Relaxed structures: R-3m Bi2Te2Se(0001) on Fd-3m Si(111)

7 cells of Bi2Te2Se(0001) on 9 of Si(111), with [1-540] along [10-1]; the film is strained by +1.1% and +1.1% in the plane and −0.1% along its normal. The learned potential PET-MAD placed the film on the substrate, for up to three pairs of terminations. DFT then relaxed up to 6 Å on each side of the interface, with the rest of the substrate held and the rest of the film rigid, and the same atoms of each slab alone.

The interface (42 Bi, 9 H, 21 Se, 144 Si and 42 Te atoms), relaxed in r2SCAN+rVV10:
258
Lattice="11.5209 0 0 -5.7604 9.9774 0 0 0 69.12" pbc="T T F"
H 0.012 0.006 7.362
H 3.852 0.006 7.362
H 7.692 0.006 7.362
H -1.909 3.332 7.362
H 1.932 3.332 7.362
H 5.772 3.332 7.362
H -3.829 6.657 7.362
H 0.012 6.657 7.362
H 3.852 6.657 7.362
Si 0.009 0.004 8.856
Si 3.849 0.004 8.856
Si 7.689 0.004 8.856
Si -1.911 3.33 8.856
Si 1.929 3.33 8.856
Si 5.769 3.33 8.856
Si -3.832 6.656 8.856
Si 0.009 6.656 8.856
Si 3.849 6.656 8.856
Si 1.928 1.111 9.612
Si 5.768 1.111 9.612
Si 9.608 1.111 9.612
Si 0.008 4.437 9.612
Si 3.848 4.437 9.612
Si 7.688 4.437 9.612
Si -1.912 7.763 9.612
Si 1.928 7.763 9.612
Si 5.768 7.763 9.612
Si 1.929 1.112 11.961
Si 5.77 1.112 11.961
Si 9.61 1.112 11.961
Si 0.009 4.438 11.961
Si 3.85 4.438 11.961
Si 7.69 4.438 11.961
Si -1.911 7.764 11.961
Si 1.929 7.764 11.961
Si 5.77 7.764 11.961
Si 0.01 2.22 12.74
Si 3.85 2.22 12.74
Si 7.69 2.22 12.74
Si -1.91 5.546 12.74
Si 1.93 5.546 12.74
Si 5.77 5.546 12.74
Si -3.831 8.872 12.74
Si 0.01 8.872 12.74
Si 3.85 8.872 12.74
Si 0 2.217 15.087
Si 3.84 2.217 15.087
Si 7.681 2.217 15.087
Si -1.92 5.543 15.087
Si 1.92 5.543 15.087
Si 5.76 5.543 15.087
Si -3.84 8.869 15.087
Si 0 8.869 15.087
Si 3.84 8.869 15.087
Si 0 0 15.871
Si 3.84 0 15.871
Si 7.681 0 15.871
Si -1.92 3.326 15.871
Si 1.92 3.326 15.871
Si 5.76 3.326 15.871
Si -3.84 6.652 15.871
Si 0 6.652 15.871
Si 3.84 6.652 15.871
Si 0 0 18.223
Si 3.84 0 18.223
Si 7.681 0 18.223
Si -1.92 3.326 18.223
Si 1.92 3.326 18.223
Si 5.76 3.326 18.223
Si -3.84 6.652 18.223
Si 0 6.652 18.223
Si 3.84 6.652 18.223
Si 1.92 1.109 19.007
Si 5.76 1.109 19.007
Si 9.601 1.109 19.007
Si 0 4.434 19.007
Si 3.84 4.434 19.007
Si 7.681 4.434 19.007
Si -1.92 7.76 19.007
Si 1.92 7.76 19.007
Si 5.76 7.76 19.007
Si 1.92 1.109 21.358
Si 5.76 1.109 21.358
Si 9.601 1.109 21.358
Si 0 4.434 21.358
Si 3.84 4.434 21.358
Si 7.681 4.434 21.358
Si -1.92 7.76 21.358
Si 1.92 7.76 21.358
Si 5.76 7.76 21.358
Si 0 2.217 22.142
Si 3.84 2.217 22.142
Si 7.681 2.217 22.142
Si -1.92 5.543 22.142
Si 1.92 5.543 22.142
Si 5.76 5.543 22.142
Si -3.84 8.869 22.142
Si 0 8.869 22.142
Si 3.84 8.869 22.142
Si 0 2.217 24.494
Si 3.84 2.217 24.494
Si 7.681 2.217 24.494
Si -1.92 5.543 24.494
Si 1.92 5.543 24.494
Si 5.76 5.543 24.494
Si -3.84 8.869 24.494
Si 0 8.869 24.494
Si 3.84 8.869 24.494
Si 0 0 25.278
Si 3.84 0 25.278
Si 7.681 0 25.278
Si -1.92 3.326 25.278
Si 1.92 3.326 25.278
Si 5.76 3.326 25.278
Si -3.84 6.652 25.278
Si 0 6.652 25.278
Si 3.84 6.652 25.278
Si 0.008 0.011 27.643
Si 7.653 0.007 27.642
Si 1.923 3.346 27.636
Si 5.74 3.334 27.62
Si 9.607 3.297 27.631
Si -3.812 6.638 27.624
Si 0.015 6.646 27.64
Si 3.859 6.692 27.634
Si -1.937 9.968 27.636
Si 1.923 1.135 28.444
Si 5.717 1.125 28.412
Si 9.587 1.079 28.44
Si -0.01 4.423 28.427
Si 7.682 4.407 28.364
Si 3.838 4.479 28.396
Si -1.903 7.749 28.425
Si 1.927 7.773 28.429
Si 5.813 7.771 28.413
Si 7.683 4.401 30.691
Si 3.866 4.548 30.744
Si 1.938 1.145 30.839
Si 5.738 1.063 30.766
Si 9.543 1.075 30.818
Si -0.012 4.472 30.795
Si -1.826 7.723 30.78
Si 5.834 7.713 30.775
Si 1.88 7.775 30.786
Si -0.049 2.225 31.491
Si 7.619 2.202 31.538
Si 3.866 2.333 31.485
Si 3.886 8.793 31.485
Si -3.746 8.866 31.478
Si -1.968 5.503 31.557
Si 5.838 5.519 31.567
Si 1.909 5.572 31.573
Si 0.012 8.876 31.701
Te 7.053 0.728 33.982
Te 3.764 3.28 34.008
Te 0.468 6.357 34.004
Te 4.327 7.845 34.01
Te -2.998 9.071 34.031
Te -0.382 2.167 34.093
Te 7.844 5.044 34.057
Bi 8.537 2.627 35.817
Bi 1.967 8.29 35.835
Bi 4.576 1.044 35.854
Bi 1.3 4.055 35.887
Bi 5.435 5.404 35.877
Bi -1.984 6.74 35.865
Bi -5.423 9.63 35.855
Se 9.453 0.211 37.633
Se 2.046 1.512 37.573
Se 6.105 2.999 37.551
Se -1.114 4.452 37.623
Se 6.835 7.292 37.58
Se 2.848 5.8 37.726
Se -0.418 8.731 37.749
Bi 6.975 0.629 39.502
Bi -0.431 2.054 39.502
Bi 3.684 3.48 39.502
Bi 7.798 4.905 39.502
Bi 0.392 6.33 39.502
Bi 4.506 7.756 39.502
Bi -2.9 9.181 39.502
Te 4.507 1.103 41.242
Te 8.621 2.529 41.242
Te 1.215 3.954 41.242
Te 5.33 5.38 41.242
Te -2.077 6.805 41.242
Te 2.038 8.23 41.242
Te -5.368 9.655 41.242
Te 9.446 0.153 44.388
Te 2.04 1.578 44.388
Te 6.154 3.004 44.388
Te -1.252 4.429 44.388
Te 2.863 5.854 44.388
Te 6.977 7.28 44.388
Te -0.429 8.705 44.388
Bi 6.978 0.629 46.128
Bi -0.428 2.054 46.128
Bi 3.687 3.48 46.128
Bi 7.801 4.905 46.128
Bi 0.395 6.33 46.128
Bi 4.51 7.756 46.128
Bi -2.897 9.181 46.128
Se 4.508 1.103 47.964
Se 8.623 2.528 47.964
Se 1.216 3.954 47.964
Se 5.331 5.379 47.964
Se -2.075 6.804 47.964
Se 2.039 8.23 47.964
Se -5.367 9.655 47.964
Bi 9.444 0.154 49.801
Bi 2.038 1.579 49.801
Bi 6.152 3.005 49.801
Bi -1.254 4.43 49.801
Bi 2.861 5.855 49.801
Bi 6.975 7.28 49.801
Bi -0.431 8.706 49.801
Te 6.975 0.628 51.541
Te -0.431 2.054 51.541
Te 3.684 3.479 51.541
Te 7.798 4.904 51.541
Te 0.392 6.33 51.541
Te 4.507 7.755 51.541
Te -2.9 9.18 51.541
Te 4.509 1.103 54.687
Te 8.623 2.529 54.687
Te 1.217 3.954 54.687
Te 5.332 5.379 54.687
Te -2.075 6.805 54.687
Te 2.04 8.23 54.687
Te -5.366 9.655 54.687
Bi 9.447 0.154 56.427
Bi 2.041 1.579 56.427
Bi 6.155 3.005 56.427
Bi -1.251 4.43 56.427
Bi 2.864 5.855 56.427
Bi 6.978 7.28 56.427
Bi -0.428 8.706 56.427
Se 6.977 0.634 58.24
Se -0.43 2.059 58.24
Se 3.685 3.484 58.24
Se 7.8 4.91 58.24
Se 0.393 6.335 58.24
Se 4.508 7.76 58.24
Se -2.898 9.186 58.24
Bi 4.507 1.11 60.076
Bi 8.621 2.536 60.076
Bi 1.215 3.961 60.076
Bi 5.33 5.386 60.076
Bi -2.077 6.812 60.076
Bi 2.038 8.237 60.076
Bi -5.369 9.662 60.076
Te 9.445 0.163 61.808
Te 2.039 1.589 61.808
Te 6.154 3.014 61.808
Te -1.253 4.439 61.808
Te 2.862 5.865 61.808
Te 6.977 7.29 61.808
Te -0.43 8.715 61.808

The strained slab of R-3m Bi2Te2Se(0001) alone (42 Bi, 21 Se and 42 Te atoms), relaxed in r2SCAN+rVV10:
105
Lattice="11.5209 0 0 -5.7604 9.9774 0 0 0 40.96" pbc="T T F"
Te 7.016 0.656 6.641
Te -0.39 2.078 6.641
Te 3.726 3.507 6.64
Te 7.839 4.93 6.643
Te 0.434 6.357 6.643
Te 4.547 7.782 6.642
Te -2.857 9.205 6.641
Bi 4.545 1.131 8.37
Bi 8.662 2.556 8.371
Bi 1.254 3.98 8.37
Bi 5.369 5.408 8.371
Bi -2.038 6.832 8.371
Bi 2.076 8.26 8.372
Bi -5.329 9.683 8.371
Se 9.483 0.177 10.199
Se 2.076 1.601 10.199
Se 6.189 3.028 10.2
Se -1.214 4.453 10.199
Se 2.9 5.88 10.2
Se 7.016 7.302 10.2
Se -0.392 8.729 10.199
Bi 7.009 0.648 12.013
Bi -0.397 2.074 12.013
Bi 3.718 3.499 12.013
Bi 7.832 4.924 12.013
Bi 0.426 6.35 12.013
Bi 4.541 7.775 12.013
Bi -2.866 9.2 12.013
Te 4.541 1.123 13.754
Te 8.655 2.548 13.754
Te 1.249 3.974 13.754
Te 5.364 5.399 13.754
Te -2.043 6.824 13.754
Te 2.072 8.249 13.754
Te -5.334 9.675 13.754
Te 9.48 0.172 16.899
Te 2.074 1.598 16.899
Te 6.189 3.023 16.899
Te -1.218 4.449 16.899
Te 2.897 5.874 16.899
Te 7.011 7.299 16.899
Te -0.395 8.725 16.899
Bi 7.012 0.648 18.64
Bi -0.394 2.074 18.64
Bi 3.721 3.499 18.64
Bi 7.835 4.924 18.64
Bi 0.429 6.35 18.64
Bi 4.544 7.775 18.64
Bi -2.863 9.2 18.64
Se 4.542 1.122 20.476
Se 8.657 2.548 20.476
Se 1.25 3.973 20.476
Se 5.365 5.398 20.476
Se -2.041 6.824 20.476
Se 2.073 8.249 20.476
Se -5.333 9.674 20.476
Bi 9.478 0.173 22.313
Bi 2.072 1.599 22.313
Bi 6.186 3.024 22.313
Bi -1.22 4.449 22.313
Bi 2.895 5.875 22.313
Bi 7.009 7.3 22.313
Bi -0.397 8.725 22.313
Te 7.009 0.648 24.053
Te -0.397 2.073 24.053
Te 3.718 3.498 24.053
Te 7.832 4.924 24.053
Te 0.426 6.349 24.053
Te 4.541 7.774 24.053
Te -2.866 9.2 24.053
Te 4.543 1.123 27.199
Te 8.657 2.548 27.199
Te 1.251 3.973 27.199
Te 5.366 5.399 27.199
Te -2.041 6.824 27.199
Te 2.074 8.249 27.199
Te -5.332 9.675 27.199
Bi 9.481 0.173 28.939
Bi 2.075 1.599 28.939
Bi 6.189 3.024 28.939
Bi -1.217 4.449 28.939
Bi 2.898 5.875 28.939
Bi 7.012 7.3 28.939
Bi -0.394 8.725 28.939
Se 7.011 0.653 30.752
Se -0.396 2.078 30.752
Se 3.719 3.504 30.752
Se 7.834 4.929 30.752
Se 0.427 6.354 30.752
Se 4.542 7.78 30.752
Se -2.864 9.205 30.752
Bi 4.541 1.13 32.587
Bi 8.655 2.555 32.587
Bi 1.249 3.981 32.587
Bi 5.364 5.406 32.587
Bi -2.043 6.831 32.587
Bi 2.072 8.257 32.587
Bi -5.334 9.682 32.587
Te 9.479 0.183 34.32
Te 2.073 1.608 34.32
Te 6.188 3.033 34.32
Te -1.219 4.459 34.32
Te 2.896 5.884 34.32
Te 7.011 7.309 34.32
Te -0.396 8.735 34.32
